Relaxed structures from a DFT study of a free-standing (011) film of 8 cation layers cut from polar orthorhombic (Pca21) ZrO2; polar axis c, with 1 × (O replaced by 2 Cl) on each face per 38 Å² cell, faces named by its polarization as cut

They can include metastable forms, forms that only their symmetry keeps from distorting, and reference structures, such as a clean host or a free molecule. Many lattices were held, and may come from another functional. Learned potentials proposed many of the starting structures, and made any amorphous part.

A film (4 Cl, 30 O and 16 Zr atoms), relaxed in r2SCAN+rVV10:
50
Lattice="5.2732 0 0 0 7.1749 0 0 0 31.2" pbc="T T F"
Cl 0.644 6.856 6.979
Cl 3.706 4.729 8.567
O 1.608 1.675 9.234
O 4.364 1.599 9.325
Zr 0.417 7.142 9.333
Zr 0.384 3.291 9.58
O 1.119 5.186 9.656
Zr 3.011 1.577 10.825
O 4.281 6.775 10.959
O 4.363 3.44 11.139
Zr 2.656 5.224 11.14
O 1.701 7.126 11.129
O 1.751 3.259 11.227
O 3.662 1.479 12.818
O 1.123 5.202 12.78
O 3.739 5.193 12.943
Zr 5.254 6.96 12.911
Zr 0.092 3.381 12.988
O 0.948 1.555 13.144
Zr 2.623 1.547 14.628
O 1.627 3.424 14.649
O 4.228 3.333 14.694
Zr 2.682 5.187 14.702
O 1.602 6.903 14.746
O 4.256 6.967 14.716
O 1.025 1.615 16.456
O 3.645 1.55 16.485
Zr 5.219 3.33 16.5
O 3.674 5.184 16.507
O 1.001 5.093 16.551
Zr 0.006 6.97 16.573
O 1.681 6.962 18.056
Zr 2.537 5.136 18.214
Zr 2.648 1.557 18.29
O 4.163 3.325 18.259
O 1.506 3.316 18.422
O 4.241 7.039 18.383
O 0.878 5.259 19.974
O 0.93 1.392 20.071
Zr 5.248 3.293 20.061
O 3.54 5.079 20.062
O 3.623 1.741 20.242
Zr 4.891 6.942 20.375
O 1.512 3.331 21.544
Zr 2.245 5.227 21.621
Zr 2.214 1.375 21.868
O 3.539 6.918 21.877
O 1.021 6.844 21.967
Cl 4.198 3.79 22.632
Cl 1.989 1.666 24.221

A film (4 Cl, 30 O and 16 Zr atoms), relaxed in r2SCAN+rVV10:
50
Lattice="5.2732 0 0 0 7.1749 0 0 0 31.2" pbc="T T F"
Cl 0.748 7.004 6.975
Cl 3.812 1.947 8.567
O 1.717 5.004 9.228
O 4.471 5.08 9.316
Zr 0.524 6.713 9.329
Zr 0.493 3.387 9.575
O 1.223 1.493 9.654
Zr 3.12 5.101 10.816
O 4.391 7.076 10.958
Zr 2.766 1.454 11.14
O 4.471 3.242 11.135
O 1.812 6.729 11.123
O 1.861 3.419 11.221
O 1.224 1.476 12.78
O 3.768 5.199 12.814
O 3.837 1.492 12.943
Zr 0.085 6.895 12.908
Zr 0.194 3.293 12.987
O 1.053 5.122 13.131
O 1.733 3.263 14.645
Zr 2.731 5.127 14.604
Zr 2.778 1.487 14.716
O 4.335 3.347 14.695
O 1.709 6.934 14.743
O 4.363 6.896 14.711
O 3.773 1.502 16.507
O 1.124 1.574 16.517
Zr 0.049 3.308 16.503
O 1.109 5.053 16.497
O 3.749 5.143 16.478
Zr 0.101 6.913 16.574
O 1.765 6.906 18.063
Zr 2.66 5.1 18.186
Zr 2.709 1.517 18.307
O 4.253 3.295 18.253
O 1.599 3.296 18.42
O 4.32 6.968 18.378
O 0.95 5.216 19.99
O 1.016 1.354 20.05
Zr 0.058 3.262 20.06
O 3.619 5.033 20.062
O 3.703 1.699 20.236
Zr 4.974 6.898 20.371
O 1.593 3.286 21.545
Zr 2.325 5.187 21.618
Zr 2.299 1.335 21.87
O 3.622 6.876 21.873
O 1.104 6.814 21.964
Cl 4.278 3.743 22.628
Cl 2.086 1.616 24.225

A film (4 Cl, 30 O and 16 Zr atoms), relaxed in r2SCAN+rVV10:
50
Lattice="5.2732 0 0 0 7.1749 0 0 0 31.4" pbc="T T F"
Cl 1.025 3.215 7.017
Cl 4.095 1.107 8.616
O 4.759 5.142 9.349
O 2.005 5.208 9.264
Zr 0.811 3.508 9.374
Zr 0.785 6.827 9.625
O 1.508 1.55 9.677
Zr 3.406 5.117 10.844
O 4.692 3.148 11.007
Zr 3.056 1.585 11.13
O 2.118 3.476 11.15
O 2.173 6.81 11.233
O 4.768 6.971 11.177
O 1.486 1.552 12.818
O 4.029 5.037 12.859
O 4.11 1.547 12.965
Zr 0.345 3.315 12.992
O 1.298 5.107 13.115
Zr 0.412 6.93 13.075
Zr 2.92 5.092 14.58
Zr 2.97 1.543 14.65
O 1.908 3.276 14.692
O 1.955 6.949 14.679
O 4.527 3.323 14.764
O 4.559 6.893 14.768
O 1.147 5.101 16.522
O 3.811 5.131 16.518
O 1.095 1.528 16.569
O 3.793 1.505 16.57
Zr 0.074 3.337 16.7
Zr 0.073 6.881 16.726
Zr 2.564 1.526 18.186
Zr 2.646 5.09 18.181
O 1.573 3.336 18.347
O 1.612 6.879 18.263
O 4.204 3.376 18.4
O 4.175 6.855 18.462
O 3.295 1.616 20.128
O 3.256 5.005 20.208
O 0.583 1.411 20.288
Zr 4.691 3.359 20.508
Zr 4.521 6.908 20.501
O 0.504 5.306 20.621
Zr 1.992 1.619 21.75
O 2.933 6.913 21.808
O 3.326 3.232 22.035
O 0.8 3.278 22.047
Zr 2.078 4.941 22.028
Cl 0.289 0.166 23.028
Cl 2.426 5.063 24.383

A film (4 Cl, 30 O and 16 Zr atoms), relaxed in r2SCAN+rVV10:
50
Lattice="5.2732 0 0 0 7.1749 0 0 0 31.6" pbc="T T F"
Cl 0.8 6.94 7.021
Cl 2.94 4.668 8.367
O 2.428 1.547 9.336
O 5.183 1.596 9.366
Zr 1.152 7.057 9.377
O 0.3 5.086 9.581
Zr 1.243 3.21 9.665
O 2.732 6.696 10.759
Zr 3.81 1.47 10.864
Zr 3.985 5.091 10.875
O 2.68 3.406 11.082
O 5.24 6.989 11.208
O 5.219 3.217 11.288
O 4.252 5.132 12.948
O 4.228 1.467 12.998
O 1.548 1.5 13.064
O 1.514 5.104 13.121
Zr 0.513 3.294 13.298
Zr 0.481 6.903 13.273
Zr 3.018 1.497 14.636
Zr 3.021 5.106 14.622
O 1.994 3.296 14.832
O 1.974 6.894 14.831
O 4.535 3.318 14.904
O 4.537 6.869 14.923
O 3.601 1.495 16.683
O 3.574 5.107 16.69
O 0.88 1.515 16.761
O 0.85 5.087 16.772
Zr 5.099 3.291 16.965
Zr 5.104 6.898 16.978
Zr 2.368 1.522 18.324
Zr 2.331 5.084 18.301
O 1.293 3.29 18.536
O 1.335 6.899 18.477
O 3.886 3.266 18.603
O 3.868 6.921 18.651
O 2.888 5.011 20.315
O 2.867 1.606 20.389
O 0.153 5.199 20.517
Zr 4.294 3.264 20.738
Zr 4.119 6.883 20.727
O 0.098 1.314 20.843
Zr 1.586 5.004 21.935
O 2.526 6.881 22.018
Zr 1.678 1.676 22.223
O 2.919 3.387 22.234
O 0.401 3.341 22.266
Cl 5.158 6.456 23.233
Cl 2.026 1.555 24.579
